Relaxed point defects in Li8TaNb7O24 (R3)

Each is one defect in a periodic cell, named by the atoms that it adds and removes. Nearby atoms may have rearranged, and its site needn't be the most stable one. Unless it was free, the lattice is the bulk crystal's, which may come from another functional.

Ga in place of one Nb atom (GaLi16Nb13O48Ta2, charge -2), loosely relaxed in r2SCAN:
80
Lattice="-5.1373 -8.8981 0 -10.2746 0 0 0 -5.9321 -9.249" pbc="T T T"
Li -10.226 -5.981 -9.246
O -14.453 -13.231 -8.589
O -9.277 -13.217 -8.566
O -11.924 -12.048 -8.567
O -6.807 -12.035 -8.587
O -9.584 -10.365 -8.586
O -4.44 -10.334 -8.56
O -11.866 -8.783 -8.568
O -6.67 -8.763 -8.58
O -9.39 -7.643 -8.577
O -4.224 -7.559 -8.59
O -7.069 -5.861 -8.594
O -1.868 -5.874 -8.573
Ta -10.275 -11.859 -7.654
Nb -5.129 -11.865 -7.695
Nb -2.564 -7.418 -7.696
Ga -7.704 -7.423 -7.649
Li -7.707 -13.347 -6.975
Li -5.225 -8.872 -7.037
Li -10.204 -8.838 -7.034
Li -7.677 -4.546 -7.043
O -13.809 -11.766 -6.271
O -8.704 -11.735 -6.276
O -11.173 -10.556 -6.287
O -3.277 -8.858 -6.282
O -8.347 -8.838 -6.291
O -6.146 -7.253 -6.304
O -8.624 -6.135 -6.306
O -3.448 -6.115 -6.253
O -5.794 -4.38 -6.264
O -0.692 -4.386 -6.259
O -6.015 -10.574 -6.245
O -11.278 -7.299 -6.247
Nb -12.864 -10.378 -5.39
Nb -7.697 -10.353 -5.385
Nb -5.139 -5.96 -5.385
Nb -10.254 -5.933 -5.394
Li -7.691 -7.43 -4.8
Li -5.181 -11.868 -4.655
Li -2.56 -7.368 -4.659
Li -5.099 -3.003 -4.65
O -9.29 -10.255 -3.965
O -14.418 -10.246 -3.955
O -11.938 -9.069 -3.974
O -6.795 -9.075 -3.967
O -9.567 -7.364 -3.97
O -4.468 -7.382 -3.963
O -6.73 -5.825 -3.971
O -9.368 -4.621 -3.963
O -7.009 -2.914 -3.962
O -11.826 -5.795 -3.917
O -4.24 -4.667 -3.924
O -1.925 -2.904 -3.928
Nb -10.268 -8.886 -3.074
Nb -7.69 -4.455 -3.074
Ta -5.146 -8.899 -3.033
Nb -2.567 -4.454 -2.974
Li -12.847 -10.378 -2.378
Li -10.314 -5.882 -2.373
Li -5.075 -5.927 -2.366
Li -2.58 -1.552 -2.366
O -13.844 -8.771 -1.684
O -11.137 -7.592 -1.653
O -6.042 -7.602 -1.662
O -8.399 -5.893 -1.657
O -6.136 -4.352 -1.653
O -8.578 -3.153 -1.658
O -5.826 -1.416 -1.67
O -0.671 -1.411 -1.664
O -8.678 -8.787 -1.648
O -3.224 -5.9 -1.597
O -11.261 -4.282 -1.61
O -3.504 -3.16 -1.601
Nb -12.785 -7.507 -0.685
Nb -7.726 -7.412 -0.749
Nb -10.194 -2.897 -0.683
Nb -5.247 -2.948 -0.692
Li -2.559 -4.462 -0.109
Li -7.693 -4.395 -0.006
Li -5.19 -0.009 -0.003

Ga in place of one Nb atom (GaLi16Nb13O48Ta2), loosely relaxed in r2SCAN:
80
Lattice="-5.1373 -8.8981 0 -10.2746 0 0 0 -5.9321 -9.249" pbc="T T T"
Li -7.704 -10.327 -9.24
O -7.591 -6.231 -8.798
O -8.897 -7.068 -8.722
O -14.457 -13.181 -8.623
O -9.277 -13.212 -8.578
O -11.928 -12.162 -8.584
O -6.815 -12.014 -8.586
O -9.61 -10.307 -8.559
O -4.14 -7.583 -8.596
O -1.85 -5.819 -8.552
O -4.391 -10.331 -8.527
O -6.622 -8.821 -8.527
O -11.626 -8.637 -8.519
Ta -10.273 -11.868 -7.654
Nb -5.144 -11.856 -7.684
Nb -2.521 -7.351 -7.659
Ga -7.615 -7.63 -7.383
Li -7.685 -13.335 -6.987
Li -5.106 -8.922 -7.019
Li -7.766 -4.519 -6.98
Li -10.364 -8.962 -6.846
O -13.837 -11.768 -6.257
O -8.724 -11.757 -6.278
O -11.198 -10.636 -6.272
O -6.048 -10.554 -6.251
O -8.477 -8.895 -6.277
O -3.208 -8.857 -6.301
O -6.09 -7.331 -6.294
O -3.434 -6.099 -6.254
O -5.835 -4.445 -6.345
O -0.66 -4.389 -6.256
O -11.248 -7.287 -6.205
O -8.558 -6.179 -6.187
Nb -12.896 -10.388 -5.357
Nb -7.706 -10.385 -5.364
Nb -5.145 -5.963 -5.404
Nb -10.223 -5.921 -5.354
Li -5.16 -11.88 -4.68
Li -10.31 -11.845 -4.682
Li -7.74 -7.395 -4.605
Li -2.544 -7.379 -4.637
O -14.461 -10.253 -3.994
O -11.941 -9.079 -3.965
O -6.843 -9.079 -3.963
O -4.496 -7.367 -3.99
O -6.708 -5.797 -3.966
O -4.276 -4.607 -4.002
O -9.303 -10.286 -3.945
O -9.61 -7.35 -3.882
O -11.854 -5.775 -3.896
O -9.371 -4.608 -3.932
O -7.018 -2.9 -3.939
O -1.895 -2.898 -3.943
Nb -10.284 -8.928 -3.061
Ta -5.163 -8.897 -3.073
Nb -7.685 -4.436 -3.058
Nb -2.65 -4.413 -3.068
Li -10.304 -5.977 -2.409
Li -5.174 -5.953 -2.391
Li -2.593 -1.522 -2.296
Li -7.708 -1.458 -2.202
O -13.862 -8.694 -1.803
O -6.053 -7.621 -1.668
O -8.409 -5.871 -1.652
O -3.29 -5.881 -1.674
O -8.686 -8.779 -1.618
O -11.173 -7.669 -1.557
O -6.118 -4.357 -1.645
O -11.242 -4.34 -1.632
O -3.449 -3.207 -1.581
O -8.556 -3.142 -1.598
O -5.781 -1.436 -1.619
O -0.631 -1.43 -1.644
Nb -12.891 -7.396 -0.785
Nb -7.727 -7.379 -0.75
Nb -10.271 -3.027 -0.787
Nb -5.232 -2.988 -0.65
Li -10.112 -8.928 -0.186
Li -5.169 -8.814 -0.08
Li -2.59 -4.413 -0.076

Ga in place of one Nb atom (GaLi16Nb13O48Ta2, charge +2), loosely relaxed in r2SCAN:
80
Lattice="-5.1373 -8.8981 0 -10.2746 0 0 0 -5.9321 -9.249" pbc="T T T"
O -7.156 -6.06 -8.889
O -14.38 -13.208 -8.602
O -9.283 -13.215 -8.571
O -11.939 -12.112 -8.621
O -6.814 -12.034 -8.593
O -9.642 -10.301 -8.555
O -11.698 -8.698 -8.558
O -4.182 -7.603 -8.578
O -8.171 -6.836 -8.647
O -1.851 -5.847 -8.582
O -4.461 -10.312 -8.539
O -6.718 -8.827 -8.527
Ta -10.285 -11.88 -7.654
Nb -5.154 -11.881 -7.694
Nb -2.539 -7.359 -7.687
Ga -7.523 -7.808 -7.119
Li -7.706 -13.344 -6.999
Li -5.02 -8.954 -6.98
Li -12.909 -13.336 -6.93
Li -10.406 -9.024 -6.847
O -5.858 -4.482 -6.384
O -8.744 -11.778 -6.268
O -11.214 -10.685 -6.261
O -6.086 -10.561 -6.278
O -3.189 -8.853 -6.289
O -11.229 -7.307 -6.266
O -8.566 -6.212 -6.331
O -3.434 -6.115 -6.262
O -0.66 -4.419 -6.293
O -13.882 -11.747 -6.247
O -8.558 -8.971 -6.202
O -6.008 -7.401 -6.222
Nb -10.236 -5.952 -5.399
Nb -5.124 -5.945 -5.396
Nb -7.713 -10.457 -5.323
Nb -12.903 -10.384 -5.348
Li -15.396 -11.88 -4.678
Li -10.342 -11.822 -4.671
Li -2.584 -7.419 -4.666
Li -7.71 -7.433 -4.329
O -14.441 -10.254 -3.951
O -11.957 -9.083 -3.958
O -4.494 -7.362 -3.956
O -11.892 -5.781 -3.988
O -6.721 -5.786 -3.967
O -9.374 -4.646 -3.981
O -4.3 -4.582 -4.043
O -9.324 -10.291 -3.899
O -6.828 -9.122 -3.923
O -9.618 -7.357 -3.922
O -7.039 -2.893 -3.921
O -1.871 -2.908 -3.932
Nb -10.306 -8.906 -3.052
Nb -7.711 -4.43 -3.055
Nb -2.658 -4.442 -3.137
Ta -5.148 -8.891 -3.049
Li -10.28 -5.974 -2.452
Li -5.245 -5.945 -2.418
Li -12.896 -10.363 -2.331
Li -2.587 -1.476 -2.286
O -13.867 -8.679 -1.71
O -11.209 -7.562 -1.652
O -6.08 -7.62 -1.68
O -8.419 -5.872 -1.662
O -3.391 -5.789 -1.723
O -11.312 -4.419 -1.694
O -8.729 -8.767 -1.617
O -6.148 -4.324 -1.642
O -3.496 -3.163 -1.618
O -8.612 -3.148 -1.581
O -0.587 -1.428 -1.571
O -5.878 -1.379 -1.535
Nb -12.899 -7.245 -0.871
Nb -7.75 -7.379 -0.75
Nb -10.356 -3.124 -0.82
Nb -5.198 -2.984 -0.696
Li -5.154 -8.769 -0.173
Li -10.13 -8.929 -0.106
Li -7.745 -4.414 -0.003
Li -2.625 -4.366 -0.004

Ga in place of one Nb atom (GaLi16Nb13O48Ta2, charge -1, atomic moments summing to 0.8 μB), loosely relaxed in r2SCAN:
80
Lattice="-5.1373 -8.8981 0 -10.2746 0 0 0 -5.9321 -9.249" pbc="T T T"
Li -10.221 -5.983 -9.197
O -14.416 -13.242 -8.575
O -9.262 -13.227 -8.562
O -6.8 -12.035 -8.585
O -9.614 -10.389 -8.585
O -4.439 -10.338 -8.563
O -6.673 -8.757 -8.57
O -9.358 -7.654 -8.582
O -4.213 -7.568 -8.596
O -7.013 -5.97 -8.603
O -1.856 -5.869 -8.566
O -11.928 -12.173 -8.544
O -11.848 -8.772 -8.549
Nb -5.126 -11.868 -7.694
Nb -2.565 -7.406 -7.689
Ta -10.253 -11.887 -7.629
Ga -7.742 -7.512 -7.561
Li -7.693 -13.36 -6.975
Li -10.26 -8.867 -7.008
Li -5.211 -8.877 -7.033
Li -7.725 -4.492 -6.96
O -13.83 -11.753 -6.257
O -8.705 -11.748 -6.274
O -11.187 -10.583 -6.295
O -6.03 -10.57 -6.262
O -8.391 -8.856 -6.265
O -3.276 -8.854 -6.279
O -6.159 -7.273 -6.292
O -8.619 -6.144 -6.303
O -5.809 -4.41 -6.265
O -0.682 -4.39 -6.26
O -11.279 -7.297 -6.233
O -3.454 -6.122 -6.248
Nb -12.867 -10.365 -5.38
Nb -7.697 -10.358 -5.377
Nb -5.146 -5.986 -5.376
Nb -10.252 -5.936 -5.384
Li -7.706 -7.416 -4.753
Li -5.145 -11.86 -4.666
Li -2.557 -7.37 -4.647
Li -5.127 -3 -4.629
O -9.286 -10.263 -3.955
O -11.934 -9.069 -3.974
O -6.789 -9.073 -3.969
O -9.575 -7.359 -3.953
O -6.726 -5.82 -3.962
O -9.371 -4.622 -3.962
O -7.018 -2.907 -3.951
O -14.415 -10.237 -3.944
O -4.468 -7.379 -3.943
O -11.839 -5.781 -3.908
O -4.229 -4.648 -3.937
O -1.883 -2.879 -3.939
Nb -10.267 -8.891 -3.071
Nb -7.697 -4.45 -3.067
Ta -5.154 -8.904 -3.019
Nb -2.56 -4.396 -3.024
Li -12.844 -10.387 -2.39
Li -10.313 -5.879 -2.361
Li -5.128 -5.911 -2.391
Li -2.588 -1.523 -2.327
O -13.816 -8.779 -1.656
O -6.028 -7.603 -1.655
O -8.588 -3.159 -1.653
O -5.83 -1.403 -1.653
O -0.666 -1.41 -1.658
O -8.683 -8.775 -1.646
O -11.17 -7.589 -1.643
O -8.396 -5.892 -1.65
O -3.279 -5.869 -1.619
O -11.285 -4.287 -1.596
O -6.138 -4.341 -1.647
O -3.506 -3.161 -1.611
Nb -12.85 -7.381 -0.771
Nb -7.712 -7.405 -0.748
Nb -10.205 -2.908 -0.683
Nb -5.244 -2.945 -0.692
Li -10.259 -8.903 -0.056
Li -2.568 -4.418 -0.101
Li -7.702 -4.407 0

Ga in place of one Nb atom (GaLi16Nb13O48Ta2, charge +1, atomic moments summing to 0.8 μB), loosely relaxed in r2SCAN:
80
Lattice="-5.1373 -8.8981 0 -10.2746 0 0 0 -5.9321 -9.249" pbc="T T T"
Li -7.708 -10.315 -9.227
O -7.506 -6.235 -8.776
O -8.653 -6.974 -8.714
O -14.406 -13.211 -8.604
O -9.274 -13.217 -8.573
O -11.931 -12.144 -8.595
O -6.807 -12.027 -8.582
O -9.629 -10.313 -8.56
O -4.148 -7.582 -8.591
O -1.837 -5.835 -8.566
O -4.41 -10.338 -8.528
O -6.628 -8.807 -8.503
O -11.648 -8.668 -8.536
Nb -5.138 -11.876 -7.682
Nb -2.519 -7.346 -7.67
Ta -10.277 -11.886 -7.646
Ga -7.534 -7.729 -7.236
Li -7.68 -13.337 -6.987
Li -5.065 -8.948 -7.01
Li -7.767 -4.462 -6.884
Li -10.375 -8.998 -6.843
O -5.848 -4.472 -6.362
O -8.728 -11.769 -6.273
O -11.2 -10.663 -6.264
O -6.057 -10.575 -6.257
O -8.499 -8.941 -6.259
O -3.201 -8.856 -6.299
O -3.43 -6.102 -6.259
O -0.645 -4.415 -6.268
O -13.853 -11.763 -6.24
O -6.038 -7.374 -6.238
O -11.236 -7.304 -6.229
O -8.549 -6.231 -6.242
Nb -12.893 -10.383 -5.354
Nb -10.212 -5.947 -5.374
Nb -5.122 -5.95 -5.391
Nb -7.707 -10.426 -5.341
Li -5.131 -11.888 -4.682
Li -10.328 -11.834 -4.674
Li -12.82 -7.392 -4.648
Li -7.732 -7.405 -4.477
O -14.446 -10.249 -3.968
O -11.948 -9.083 -3.961
O -4.489 -7.362 -3.964
O -6.713 -5.786 -3.956
O -4.293 -4.589 -4.02
O -9.306 -10.288 -3.928
O -6.829 -9.094 -3.949
O -9.622 -7.354 -3.882
O -11.879 -5.771 -3.937
O -9.366 -4.628 -3.949
O -7.032 -2.89 -3.918
O -1.872 -2.896 -3.936
Ta -5.156 -8.895 -3.053
Nb -2.661 -4.406 -3.108
Nb -10.293 -8.937 -3.046
Nb -7.692 -4.431 -3.046
Li -10.299 -5.995 -2.435
Li -5.216 -5.938 -2.408
Li -12.863 -10.363 -2.331
Li -2.592 -1.503 -2.276
O -13.86 -8.688 -1.752
O -6.058 -7.619 -1.668
O -3.347 -5.837 -1.704
O -11.286 -4.409 -1.665
O -8.699 -8.768 -1.616
O -11.201 -7.644 -1.571
O -8.418 -5.866 -1.647
O -6.141 -4.34 -1.625
O -3.471 -3.195 -1.594
O -8.589 -3.128 -1.569
O -5.821 -1.41 -1.592
O -0.609 -1.433 -1.604
Nb -12.911 -7.301 -0.823
Nb -10.335 -3.098 -0.816
Nb -7.731 -7.375 -0.745
Nb -5.235 -2.971 -0.658
Li -10.097 -8.913 -0.17
Li -5.175 -8.786 -0.172
Li -2.623 -4.378 -0.05
